Relaxed structures: P-3m1 Pr2O2S(0001) on Fd-3m Si(111)

7 cells of Pr2O2S(0001) on 7 of Si(111), with [4-510] along [2-31]; the film is strained by −3.9% and −3.9% in the plane and +3.7% along its normal. The learned potential PET-MAD placed the film on the substrate, for up to three pairs of terminations. DFT then relaxed up to 6 Å on each side of the interface, with the rest of the substrate held and the rest of the film rigid, and the same atoms of each slab alone.

The interface (7 H, 42 O, 42 Pr, 21 S and 112 Si atoms), relaxed in r2SCAN+rVV10:
224
Lattice="-1.9202 9.9774 0 -7.6806 -6.6516 0 0 0 60.48" pbc="T T F"
H -5.749 -3.32 7.193
H -7.669 0.006 7.193
H -3.829 0.006 7.193
H -9.589 3.332 7.193
H -5.749 3.332 7.193
H -1.909 3.332 7.193
H -3.829 6.657 7.193
Si -5.752 -3.322 8.687
Si -7.672 0.004 8.687
Si -3.832 0.004 8.687
Si -9.592 3.33 8.687
Si -5.752 3.33 8.687
Si -1.911 3.33 8.687
Si -3.832 6.655 8.687
Si -7.673 -2.215 9.443
Si -3.833 -2.215 9.443
Si -5.753 1.111 9.443
Si -1.913 1.111 9.443
Si -7.673 4.437 9.443
Si -3.833 4.437 9.443
Si -1.912 7.763 9.443
Si -7.671 -2.214 11.792
Si -3.831 -2.214 11.792
Si -5.751 1.112 11.792
Si -1.911 1.112 11.792
Si -7.671 4.438 11.792
Si -3.831 4.438 11.792
Si -1.911 7.764 11.792
Si -7.671 -4.431 12.572
Si -5.751 -1.106 12.572
Si -1.911 -1.106 12.572
Si -7.671 2.22 12.572
Si -3.831 2.22 12.572
Si -5.751 5.546 12.572
Si -1.91 5.546 12.572
Si -7.681 -4.434 14.919
Si -5.76 -1.109 14.919
Si -1.92 -1.109 14.919
Si -7.681 2.217 14.919
Si -3.84 2.217 14.919
Si -5.76 5.543 14.919
Si -1.92 5.543 14.919
Si -5.76 -3.326 15.703
Si -7.681 0 15.703
Si -3.84 0 15.703
Si 0 0 15.703
Si -5.76 3.326 15.703
Si -1.92 3.326 15.703
Si -3.84 6.652 15.703
Si -5.76 -3.326 18.054
Si -7.681 0 18.054
Si -3.84 0 18.054
Si 0 0 18.054
Si -5.76 3.326 18.054
Si -1.92 3.326 18.054
Si -3.84 6.652 18.054
Si -7.681 -2.217 18.838
Si -3.84 -2.217 18.838
Si -5.76 1.109 18.838
Si -1.92 1.109 18.838
Si -7.681 4.434 18.838
Si -3.84 4.434 18.838
Si -1.92 7.76 18.838
Si -7.681 -2.217 21.19
Si -3.84 -2.217 21.19
Si -5.76 1.109 21.19
Si -1.92 1.109 21.19
Si -7.681 4.434 21.19
Si -3.84 4.434 21.19
Si -1.92 7.76 21.19
Si -7.681 -4.434 21.974
Si -5.76 -1.109 21.974
Si -1.92 -1.109 21.974
Si -7.681 2.217 21.974
Si -3.84 2.217 21.974
Si -5.76 5.543 21.974
Si -1.92 5.543 21.974
Si -7.681 -4.434 24.326
Si -5.76 -1.109 24.326
Si -1.92 -1.109 24.326
Si -7.681 2.217 24.326
Si -3.84 2.217 24.326
Si -5.76 5.543 24.326
Si -1.92 5.543 24.326
Si -5.76 -3.326 25.109
Si -7.681 0 25.109
Si -3.84 0 25.109
Si 0 0 25.109
Si -5.76 3.326 25.109
Si -1.92 3.326 25.109
Si -3.84 6.652 25.109
Si -3.844 -0.003 27.448
Si -5.739 -3.316 27.464
Si -7.705 -0.017 27.478
Si -0.026 0.013 27.462
Si -5.765 3.297 27.464
Si -1.925 3.35 27.478
Si -3.816 6.639 27.477
Si -3.794 -2.205 28.234
Si -5.773 1.057 28.236
Si -1.96 1.138 28.235
Si -7.684 4.432 28.172
Si -7.663 -2.234 28.286
Si -3.865 4.421 28.281
Si -1.919 7.785 28.284
Si -7.682 4.429 30.481
Si -3.723 -2.226 30.593
Si -5.825 1.004 30.595
Si -1.978 1.21 30.594
Si -7.693 -2.327 30.664
Si -3.921 4.494 30.657
Si -1.824 7.8 30.66
Si -1.92 5.54 31.301
Si -7.669 -4.573 31.435
Si -5.689 -1.279 31.396
Si -1.815 -0.969 31.396
Si -4.019 2.234 31.395
Si -7.572 2.291 31.438
Si -5.878 5.59 31.426
O -5.467 -1.504 33.097
O -1.734 -0.662 33.096
O -4.33 2.156 33.095
O -8.221 0.566 33.85
O -4.077 5.902 33.849
O -1.168 3.497 33.85
O -7.687 4.435 34.033
Pr -6.629 -3.495 34.154
Pr -3.191 -2.193 34.171
Pr -6.073 0.527 34.164
Pr -2.277 1.658 34.169
Pr -9.03 2.663 34.152
Pr -5.483 4.151 34.151
Pr -1.928 5.539 34.423
S -3.849 -0.002 36.057
S -4.418 -3.772 36.205
S -7.301 -1.411 36.206
S -0.298 1.388 36.205
S -6.828 2.374 36.204
S -3.342 3.69 36.206
S -2.822 7.689 36.206
Pr -5.219 -1.746 38.179
Pr -1.655 -0.318 38.18
Pr -8.237 0.632 38.16
Pr -4.673 2.054 38.179
Pr -1.105 3.479 38.16
Pr -7.689 4.431 38.168
Pr -4.125 5.856 38.16
O -6.591 -3.487 38.849
O -3.026 -2.062 38.849
O -6.043 0.314 38.849
O -2.477 1.739 38.849
O -9.06 2.689 38.849
O -5.494 4.114 38.849
O -1.928 5.54 38.849
O -5.222 -1.746 40.644
O -1.656 -0.32 40.644
O -8.239 0.63 40.644
O -4.673 2.055 40.644
O -1.107 3.481 40.644
O -7.691 4.431 40.644
O -4.125 5.856 40.644
Pr -6.593 -3.487 41.321
Pr -3.027 -2.062 41.321
Pr -6.044 0.314 41.321
Pr -2.478 1.739 41.321
Pr -9.062 2.689 41.321
Pr -5.496 4.115 41.321
Pr -1.93 5.54 41.321
S -4.398 -3.804 43.306
S -7.415 -1.428 43.306
S -3.849 -0.003 43.306
S -0.283 1.423 43.306
S -6.867 2.373 43.306
S -3.3 3.798 43.306
S -2.752 7.599 43.306
Pr -5.22 -1.745 45.292
Pr -1.654 -0.32 45.292
Pr -8.238 0.63 45.292
Pr -4.671 2.055 45.292
Pr -1.105 3.481 45.292
Pr -7.689 4.431 45.292
Pr -4.123 5.856 45.292
O -6.591 -3.487 45.969
O -3.026 -2.062 45.969
O -6.043 0.314 45.969
O -2.477 1.739 45.969
O -9.06 2.689 45.969
O -5.494 4.114 45.969
O -1.928 5.54 45.969
O -5.222 -1.746 47.764
O -1.656 -0.32 47.764
O -8.239 0.63 47.764
O -4.673 2.055 47.764
O -1.107 3.481 47.764
O -7.691 4.431 47.764
O -4.125 5.856 47.764
Pr -6.593 -3.491 48.468
Pr -3.027 -2.066 48.468
Pr -6.045 0.31 48.468
Pr -2.479 1.735 48.468
Pr -9.062 2.686 48.468
Pr -5.496 4.111 48.468
Pr -1.93 5.536 48.468
S -4.4 -3.807 50.483
S -7.417 -1.431 50.483
S -3.851 -0.006 50.483
S -0.285 1.42 50.483
S -6.869 2.37 50.483
S -3.303 3.795 50.483
S -2.754 7.596 50.483
Pr -5.221 -1.75 52.507
Pr -1.655 -0.325 52.507
Pr -8.239 0.625 52.507
Pr -4.673 2.05 52.507
Pr -1.107 3.476 52.507
Pr -7.69 4.426 52.507
Pr -4.124 5.851 52.507
O -6.591 -3.493 53.172
O -3.025 -2.068 53.172
O -6.042 0.308 53.172
O -2.476 1.733 53.172
O -9.06 2.683 53.172
O -5.494 4.109 53.172
O -1.928 5.534 53.172

The strained slab of P-3m1 Pr2O2S(0001) alone (42 O, 42 Pr and 21 S atoms), relaxed in r2SCAN+rVV10:
105
Lattice="-1.9202 9.9774 0 -7.6806 -6.6516 0 0 0 33.6" pbc="T T F"
O -5.223 -1.745 7.021
O -1.657 -0.32 7.021
O -8.24 0.63 7.021
O -4.674 2.056 7.021
O -1.108 3.481 7.021
O -7.691 4.431 7.021
O -4.125 5.857 7.021
Pr -6.594 -3.487 7.697
Pr -3.028 -2.062 7.697
Pr -6.045 0.313 7.697
Pr -2.479 1.739 7.697
Pr -9.063 2.689 7.697
Pr -5.497 4.114 7.697
Pr -1.931 5.54 7.697
S -4.399 -3.804 9.681
S -7.417 -1.428 9.681
S -3.851 -0.003 9.681
S -0.285 1.422 9.681
S -6.868 2.373 9.681
S -3.302 3.798 9.681
S -2.753 7.599 9.681
Pr -5.222 -1.745 11.663
Pr -1.656 -0.32 11.663
Pr -8.239 0.63 11.663
Pr -4.673 2.056 11.663
Pr -1.107 3.481 11.663
Pr -7.691 4.431 11.663
Pr -4.125 5.857 11.663
O -6.593 -3.487 12.343
O -3.027 -2.062 12.343
O -6.045 0.314 12.343
O -2.479 1.739 12.343
O -9.062 2.689 12.343
O -5.496 4.115 12.343
O -1.93 5.54 12.343
O -5.224 -1.745 14.138
O -1.658 -0.32 14.138
O -8.241 0.63 14.138
O -4.675 2.056 14.138
O -1.109 3.481 14.138
O -7.693 4.431 14.138
O -4.127 5.856 14.138
Pr -6.595 -3.487 14.815
Pr -3.029 -2.062 14.815
Pr -6.046 0.314 14.815
Pr -2.48 1.739 14.815
Pr -9.064 2.689 14.815
Pr -5.498 4.115 14.815
Pr -1.932 5.54 14.815
S -4.4 -3.803 16.8
S -7.417 -1.428 16.8
S -3.851 -0.002 16.8
S -0.285 1.423 16.8
S -6.869 2.373 16.8
S -3.302 3.798 16.8
S -2.754 7.599 16.8
Pr -5.222 -1.745 18.786
Pr -1.656 -0.32 18.786
Pr -8.239 0.63 18.786
Pr -4.673 2.056 18.786
Pr -1.107 3.481 18.786
Pr -7.691 4.431 18.786
Pr -4.125 5.857 18.786
O -6.593 -3.487 19.462
O -3.027 -2.062 19.462
O -6.045 0.314 19.462
O -2.479 1.739 19.462
O -9.062 2.689 19.462
O -5.496 4.115 19.462
O -1.93 5.54 19.462
O -5.224 -1.745 21.257
O -1.658 -0.32 21.257
O -8.241 0.63 21.257
O -4.675 2.056 21.257
O -1.109 3.481 21.257
O -7.693 4.431 21.257
O -4.127 5.856 21.257
Pr -6.595 -3.491 21.961
Pr -3.03 -2.065 21.961
Pr -6.047 0.31 21.961
Pr -2.481 1.736 21.961
Pr -9.064 2.686 21.961
Pr -5.498 4.111 21.961
Pr -1.932 5.536 21.961
S -4.402 -3.806 23.977
S -7.419 -1.431 23.977
S -3.853 -0.005 23.977
S -0.287 1.42 23.977
S -6.871 2.37 23.977
S -3.305 3.796 23.977
S -2.756 7.596 23.977
Pr -5.223 -1.75 26.001
Pr -1.657 -0.325 26.001
Pr -8.241 0.625 26.001
Pr -4.675 2.051 26.001
Pr -1.109 3.476 26.001
Pr -7.692 4.426 26.001
Pr -4.126 5.851 26.001
O -6.593 -3.493 26.666
O -3.027 -2.067 26.666
O -6.044 0.308 26.666
O -2.478 1.733 26.666
O -9.062 2.684 26.666
O -5.496 4.109 26.666
O -1.93 5.534 26.666
